Relaxed structures from a DFT study of interstitial H near the interface of amorphous Al2O3 on amorphous InGa3Zn2O8

They can include metastable forms and reference structures, such as a clean host or a free molecule. Learned potentials proposed many of the starting structures, and made any amorphous part.

A periodic cell (Al104Ga60HIn20O316Zn40, charge +1), relaxed in HSE06:
541
Lattice="11 11 0 -11 11 0 0 0 25.3497" pbc="T T T"
Ga -2.644 3.876 0.212
O -3.155 9.351 0.226
O 7.904 9.36 0.222
Ga -2.612 14.915 0.228
O 0.288 9.918 0.313
O 0.294 20.891 0.269
In 2.527 3.834 0.374
In 2.512 14.985 0.384
Zn 3.601 11.988 0.544
O -5.379 7.186 0.719
Zn -3.551 11.276 0.674
Zn 7.598 11.31 0.7
Zn -7.396 11.661 0.672
H 3.556 9.576 0.797
O 5.88 7.15 0.936
Ga -5.419 16.201 0.948
Ga -1.392 20.077 0.923
Ga 3.163 7.166 1.03
Ga -1.443 9.076 0.958
Ga 5.553 16.246 0.955
Ga 3.452 18.356 0.989
O 3.705 5.425 1.099
O -2.139 5.459 1.137
O 1.38 7.598 1.147
O 3.699 16.487 1.122
In -0.133 6.13 1.188
O -5.232 14.155 1.187
O 5.774 14.171 1.202
O -2.036 16.462 1.178
In -0.023 17.193 1.248
O 1.519 18.71 1.181
O 3.346 10.2 1.513
O -2.014 2.828 1.605
O -2.012 13.833 1.604
O 0.351 0.976 1.737
Zn -0.06 2.86 1.673
O -7.713 10.105 1.744
O 0.292 11.979 1.75
O -8.035 13.287 1.68
O 2.913 13.386 1.664
Zn -0.069 13.889 1.653
Zn -9.559 9.693 1.89
Zn 1.389 10.286 1.953
O -2.07 10.54 2.135
O 8.994 10.534 2.144
O -4.765 11.342 2.203
O 6.309 11.336 2.161
O -1.164 7.768 2.341
O 0.779 15.472 2.325
O -1.123 18.796 2.332
O 0.667 4.495 2.369
O 3.886 7.9 2.636
Ga -4.988 13.092 2.623
Ga 6.072 13.072 2.606
O -5.018 5.505 2.795
Zn -2.724 6.403 2.793
O -7.072 7.817 2.762
O -5.037 16.431 2.802
Zn -2.671 17.414 2.801
Ga 5.625 7.258 3.059
O -3.771 7.996 3.138
Ga 10.294 11.379 3.141
Ga -0.843 11.403 3.194
Zn -2.3 3.652 3.283
Ga -5.402 7.28 3.34
O 7.269 7.975 3.259
Zn -2.32 14.655 3.284
Ga 3.848 9.774 3.37
Ga 2.836 13.034 3.442
Ga -7.162 9.875 3.465
In -3.75 10.006 3.478
In 7.302 9.997 3.469
Ga -8.197 13.017 3.468
O 0.299 9.878 3.591
O 0.376 20.834 3.593
O 2.672 11.234 3.704
O 1.008 6.768 3.935
Ga -0.266 8.082 3.931
O -3.744 13.443 3.934
O 7.273 13.437 3.949
O -6.371 13.528 3.874
O 4.65 13.472 3.856
Zn 4.779 15.549 3.909
O 0.946 17.718 3.883
Zn -6.237 15.563 3.954
Ga -0.281 19.079 3.966
Ga 1.237 4.846 4.085
O -8.152 11.351 4.136
Ga 1.266 15.806 4.069
O -1 1.837 4.278
O -2.308 5.222 4.307
O 5.388 9.845 4.33
O -1.034 12.896 4.288
O -2.302 16.217 4.319
Zn 2.801 18.122 4.298
Zn 2.866 7.134 4.382
O -5.601 9.747 4.411
O 1.724 2.956 4.573
O 1.774 13.903 4.596
O 3.097 16.18 4.639
O 3.081 5.182 4.676
O -2.361 10.704 4.913
O 8.632 10.672 4.946
O 5.005 7.235 4.985
O -8.064 8.908 5.02
O 2.964 8.981 4.966
Zn -9.412 10.334 5.13
Zn 1.578 10.34 5.067
O -5.903 7.201 5.156
Ga -2.734 12.537 5.225
Ga 8.312 12.512 5.22
O -0.947 8.05 5.619
Ga -5.549 13.445 5.579
Ga 5.494 13.438 5.566
O 5.901 15.246 5.614
O -0.957 19.021 5.64
O -5.112 15.247 5.65
O 0.519 4.711 5.833
O 0.528 15.691 5.801
Zn -0.277 2.905 5.856
Ga 4.65 8.884 5.902
Zn -0.348 13.94 5.908
Ga -6.417 8.837 5.978
O -4.384 12.138 6.113
O 6.66 12.156 6.137
In -3.188 4.968 6.208
In -3.206 15.979 6.214
Zn 4.822 5.939 6.369
Zn 4.803 16.841 6.427
O -2.237 2.857 6.499
In 2.442 3.879 6.517
O -2.278 13.855 6.515
In 2.43 14.857 6.521
Zn -0.252 6.36 6.583
Zn -0.248 17.333 6.584
In -1.895 9.577 6.688
In 9.106 9.564 6.698
O 0.631 10.327 6.686
O -6.981 13.433 6.75
O 4.04 13.431 6.72
O 0.576 21.305 6.715
O 4.548 10.467 6.942
O -6.482 10.429 6.999
O -3.907 9.176 7.223
O 7.073 9.166 7.178
Ga -4.714 10.807 7.39
Ga 6.316 10.818 7.412
O 0.967 2.482 7.453
O -1.821 5.75 7.46
O 1.339 7.088 7.465
O 0.936 13.504 7.464
O -1.798 16.698 7.463
O 1.315 18.072 7.49
O -4.683 17.051 7.604
O 3.662 5.117 7.706
O -4.693 5.997 7.657
O 4.242 8.06 7.703
O 3.604 16.086 7.729
O -6.782 8.037 7.788
Ga 0.87 8.78 7.775
Zn -9.498 11.609 7.782
Zn 1.485 11.64 7.779
Ga 0.847 19.763 7.799
O 8.822 11.242 8.092
O -2.135 11.265 8.073
Ga 4.436 12.933 8.44
O -0.875 8.879 8.466
Ga -6.569 12.921 8.46
In -2.978 13.216 8.496
In 8.047 13.22 8.481
O -0.9 19.862 8.482
Ga 3.864 9.792 8.601
Zn 2.89 6.724 8.682
Ga -7.146 9.775 8.679
O -4.886 12.163 8.702
O 6.12 12.191 8.702
Zn 2.869 17.698 8.698
In -4.821 7.817 8.776
In 6.183 7.834 8.753
O -8.966 9.519 8.932
O 2.064 9.504 8.922
O -7.852 11.73 8.906
O 3.149 11.738 8.867
Ga -5.583 15.85 8.885
O -3.902 15.012 9.009
Ga 5.468 15.831 8.968
O -3.862 3.993 9.085
Ga 0.376 2.752 9.222
Zn -2.203 5.136 9.23
Ga 0.357 13.759 9.244
Zn -2.231 16.134 9.234
O -1.348 3.221 9.521
O -1.372 14.218 9.538
O -5.516 9.696 9.621
O 5.494 9.73 9.557
O -6.519 14.314 9.642
O 4.483 14.308 9.646
O 0.255 0.879 9.697
O 0.269 11.88 9.695
O 1.619 3.968 9.835
Ga -1.394 10.941 9.775
Ga 9.595 10.94 9.787
O 1.607 14.971 9.849
O 4.856 6.321 9.928
Ga -1.492 7.926 9.912
Ga -1.51 18.919 9.931
O -6.129 6.296 9.971
O -3.208 7.319 9.965
O -3.226 18.312 9.959
O -0.913 6.253 10.342
Zn -9.077 11.06 10.386
Zn 1.951 11.055 10.365
O -0.944 17.244 10.37
O 2.14 6.928 10.635
Zn -4.708 11.234 10.573
Zn 6.289 11.263 10.559
O -2.781 12.003 10.557
O 8.222 12.015 10.565
O 2.12 17.924 10.642
Ga 3.087 3.358 10.832
Ga 3.083 14.364 10.834
O -1.196 9.484 10.987
O -1.209 20.483 10.997
In 0.755 5.43 11.165
In 0.736 16.429 11.176
O -8.02 9.812 11.361
O 2.994 9.815 11.359
O -8.554 12.774 11.543
O 2.447 12.771 11.53
In -1.856 2.596 11.666
Zn -3.152 6.323 11.746
Ga 4.438 6.374 11.738
In -1.866 13.581 11.678
Zn -3.161 17.31 11.744
Ga 4.447 17.371 11.773
Ga 2.213 8.293 11.91
Ga 2.209 19.286 11.919
O -0.02 3.554 11.983
O 3.573 4.676 12.039
O -0.027 14.541 11.992
O 3.57 15.671 12.048
O -5.669 12.022 12.074
O 5.335 12.029 12.071
O -2.773 4.465 12.157
O -2.79 15.451 12.155
O -4.913 6.917 12.414
O 6.076 6.916 12.396
Zn 3.697 11.162 12.549
Zn -7.307 11.152 12.555
O -0.683 1.114 12.844
Ga 1.101 1.566 12.846
Ga -1.132 9.104 12.848
O -0.688 12.097 12.839
Ga 1.094 12.562 12.829
Ga -1.14 20.096 12.851
O 3.508 7.464 12.978
O -2.492 7.853 12.96
O 0.644 8.327 12.998
O 3.506 18.466 12.993
O -2.499 18.844 12.957
O 0.635 19.319 13.002
O 0.634 5.652 13.281
O 0.622 16.642 13.289
Ga -4.803 12.86 13.423
Ga 6.205 12.868 13.417
Ga 6.745 8.24 13.539
O -9.009 11.088 13.543
O 1.993 11.089 13.531
Ga -4.248 8.245 13.551
O -2.959 13.107 13.62
O 8.047 13.118 13.62
Al 0.068 4.063 13.698
O -4.994 14.668 13.691
O 6.012 14.675 13.682
Al 0.066 15.051 13.71
Al -3.159 4.094 13.841
Zn 4.135 4.157 13.779
O -4.423 10.038 13.793
O 6.576 10.034 13.784
Al -3.167 15.088 13.843
Zn 4.14 15.151 13.783
O 1.306 2.876 14.086
O 1.307 13.861 14.08
Al 0.724 7.057 14.28
Al 0.714 18.05 14.284
O -1.261 10.025 14.437
O 9.728 10.03 14.43
O -1.436 4.036 14.609
Ga -1.537 11.943 14.591
Ga 9.466 11.954 14.59
O -1.446 15.025 14.61
O -3.476 5.608 14.803
Al -7.242 7.498 14.842
Al 3.764 7.494 14.813
O -3.48 16.606 14.803
O 4.235 5.712 15.035
O 4.234 16.71 15.035
O -5.199 7.616 15.103
O 5.794 7.615 15.094
O -7.606 9.304 15.096
O 3.398 9.296 15.086
O -5.465 12.361 15.127
O 5.541 12.364 15.12
Al -8.962 10.484 15.174
Al 2.042 10.479 15.156
O 2.118 6.788 15.265
O -0.643 7.283 15.331
Al -4.5 10.845 15.328
Al 6.506 10.845 15.317
O 2.108 17.778 15.266
O -0.653 18.284 15.335
O 3.328 3.44 15.512
O 3.329 14.432 15.507
Al -5.093 5.796 15.636
Al -5.094 16.792 15.637
Al -2.203 6.498 15.747
Al -2.212 17.497 15.755
O -0.43 1.913 15.899
Al 1.486 2.529 15.86
Al 2.589 5.137 15.904
Al -1.008 8.996 15.944
O -2.906 11.377 15.913
O 8.096 11.38 15.912
O -0.43 12.904 15.892
Al 1.481 13.513 15.853
Al 2.583 16.124 15.891
Al -1.021 20.001 15.933
O 0.722 9.653 16.039
O 0.701 20.665 16.048
O 0.897 4.292 16.138
O -2.69 8.224 16.095
O -8.675 11.976 16.054
O 2.331 11.962 16.05
O 0.886 15.277 16.119
O -2.7 19.226 16.095
Al -6.172 13.703 16.175
Al 4.834 13.705 16.171
Al -1.111 3.578 16.406
Al -1.116 14.568 16.405
O -5.223 9.805 16.527
O 5.779 9.812 16.518
O -5.131 15.128 16.49
O 5.871 15.13 16.487
Al -4.361 8.221 16.742
Al 6.625 8.22 16.738
Al -6.89 9.365 16.736
Al 4.115 9.362 16.72
O -1.941 5.188 16.941
O -1.949 16.18 16.945
O -2.828 2.877 16.959
O -6.901 7.652 16.998
O 4.13 7.66 17.031
O -2.828 13.873 16.965
O -4.241 6.381 17.179
O -4.244 17.382 17.178
Al -3.606 4.424 17.366
Al -3.612 15.415 17.372
Al -2.933 12.212 17.48
Al 8.066 12.217 17.479
O 2.727 5.329 17.644
O -8.055 10.204 17.632
O 2.972 10.2 17.641
O 2.707 16.314 17.629
O -6.603 12.949 17.668
O 4.405 12.948 17.663
O 1.635 2.538 17.82
Al 1.217 9.619 17.769
O 1.636 13.527 17.811
Al 1.194 20.625 17.782
Al -8.232 12.031 17.925
Al 2.779 12.026 17.92
O -0.712 9.111 18.098
Al 2.947 17.986 18.15
O -0.725 20.117 18.125
O -0.604 3.468 18.228
Al 1.27 4.355 18.24
Al 2.976 6.997 18.182
O -0.598 14.46 18.227
Al 1.254 15.347 18.232
O 1.485 18.96 18.234
O 1.506 7.966 18.252
O -4.364 11.627 18.331
O 6.637 11.622 18.338
O -4.064 8.542 18.468
O 6.927 8.546 18.462
O -1.53 11.811 18.482
O 9.45 11.814 18.502
Al 0.018 1.81 18.563
O 0.216 5.744 18.589
O -10.022 11.206 18.603
O 0.998 11.189 18.607
Al 0.031 12.801 18.563
O 0.203 16.741 18.582
Al -3.649 6.842 18.935
Al -3.664 17.844 18.933
Al -1.433 5.069 18.961
Al -0.142 7.441 18.966
Al -1.442 16.065 18.96
Al -0.162 18.44 18.956
O -3.395 4.794 19.086
O -1.905 6.877 19.097
O -3.416 15.791 19.093
O -1.921 17.869 19.089
Al -5.771 12.557 19.211
Al 5.238 12.566 19.208
Al -1.433 10.242 19.334
Al -4.523 10.073 19.385
Al 6.479 10.075 19.373
Al 9.542 10.243 19.359
O -6.183 9.366 19.64
O 4.851 9.354 19.72
O -7.499 11.927 19.668
O 3.513 11.935 19.668
O 3.555 6.834 19.825
O 3.56 17.817 19.775
O 1.973 4.263 20.045
O 1.953 15.256 20.03
O -4.942 6.45 20.092
O 6.064 6.47 20.121
O -4.974 13.933 20.14
O 6.059 13.927 20.118
O 8.042 10.039 20.243
O -2.93 10.082 20.213
O 0.56 1.889 20.275
O 0.571 12.87 20.276
Al -9.934 11.144 20.487
Al 1.093 11.125 20.487
Al -4.767 15.72 20.531
Al 6.238 15.712 20.514
Al -6.002 7.841 20.623
O -8.816 9.736 20.588
O 2.239 9.737 20.641
O -5.169 11.476 20.619
O 5.82 11.486 20.637
O -1.127 4.717 20.687
O 0.298 7.498 20.689
Al 5.002 7.84 20.705
Al -7.144 10.458 20.667
Al 3.904 10.5 20.694
O -1.14 15.704 20.686
O 0.275 18.492 20.675
Al 3.018 5.497 20.819
O -0.45 10.291 20.766
Al 3.022 16.489 20.78
O -0.482 21.326 20.789
Al 1.404 3.052 21.216
Al 1.406 14.047 21.211
O 4.461 4.646 21.437
O 4.446 15.598 21.372
Al 0.136 5.83 21.538
Al -4.343 12.836 21.467
Al 6.662 12.854 21.472
Al 0.144 16.817 21.521
Al 1.818 19.139 21.524
Al 1.839 8.131 21.565
O -4.664 8.603 21.596
O 6.315 8.573 21.745
O 1.888 6.236 21.949
O -7.317 8.211 21.875
Al -3.299 9.574 21.871
Al 7.699 9.552 21.916
O 1.901 17.247 21.907
O -3.727 4.878 22.027
O 3.688 8.148 21.979
O 8.34 13.344 21.975
O -2.673 13.353 21.973
Al -2.038 4.221 22.146
Al -2.06 15.226 22.146
O -3.747 15.897 22.051
O -8.228 13.447 22.236
O 2.775 13.427 22.223
O -9.899 11.377 22.285
O 1.093 11.363 22.29
O 0.505 3.975 22.386
O 0.529 14.984 22.384
O -6.993 10.934 22.468
O 4.024 10.921 22.514
Al -0.285 10.14 22.576
Al -6.78 14.375 22.648
Al 4.205 14.388 22.642
Al -0.28 21.161 22.597
O -1.818 9.048 22.7
O -1.803 20.044 22.726
O -1.12 6.037 22.783
O -3.799 11.084 22.848
O -5.292 13.442 22.841
O 5.718 13.492 22.835
O -1.103 17.022 22.776
O 7.21 11.082 22.879
Al -8.428 11.821 23.03
Al 2.567 11.813 23.023
O 0.905 19.807 23.036
O 0.905 8.803 23.078
Al -4.362 5.756 23.432
O -5.93 6.384 23.436
Al -2.494 12.345 23.449
Al -1.693 7.475 23.537
Al -6.711 7.909 23.47
Al -5.532 10.793 23.496
Al 5.497 10.788 23.542
Al 8.534 12.348 23.451
Al -4.344 16.773 23.479
Al -1.644 18.464 23.547
Al 4.302 7.951 23.584
O 5.105 6.438 23.689
O -1.672 3.775 23.94
O -0.986 11.463 23.854
O 10.033 11.47 23.877
O -1.689 14.781 23.931
O -3.359 7.098 24.02
Al 0.072 14.987 24.043
O -3.308 18.098 24.043
Al 0.093 3.95 24.053
O -5.543 9.137 24.13
O 5.466 9.163 24.277
O -6.888 14.459 24.408
O 4.075 14.458 24.41
O 2.969 19.025 24.636
O -8.831 11.568 24.691
O 2.128 11.596 24.688
Al 5.796 13.636 24.74
O -4.332 4.552 24.812
O 2.99 8.161 24.784
Al 1.068 8.421 24.842
Al -5.224 13.571 24.758
O -4.284 15.558 24.836
Al 1.14 19.38 24.777
O -5.806 11.834 24.898
O 5.207 11.9 24.88
O -3.415 12.894 24.862
O 7.607 12.926 24.861
O 0.977 5.12 25.013
O -0.723 7.74 24.998
Al -4.354 8.183 25.044
O 0.948 16.17 24.995
O -0.642 18.696 24.995
O 0.566 2.584 25.071
Al 6.707 8.157 25.101
Al 0.381 11.779 25.145
O 0.507 13.605 25.062
Al 0.454 0.742 25.215
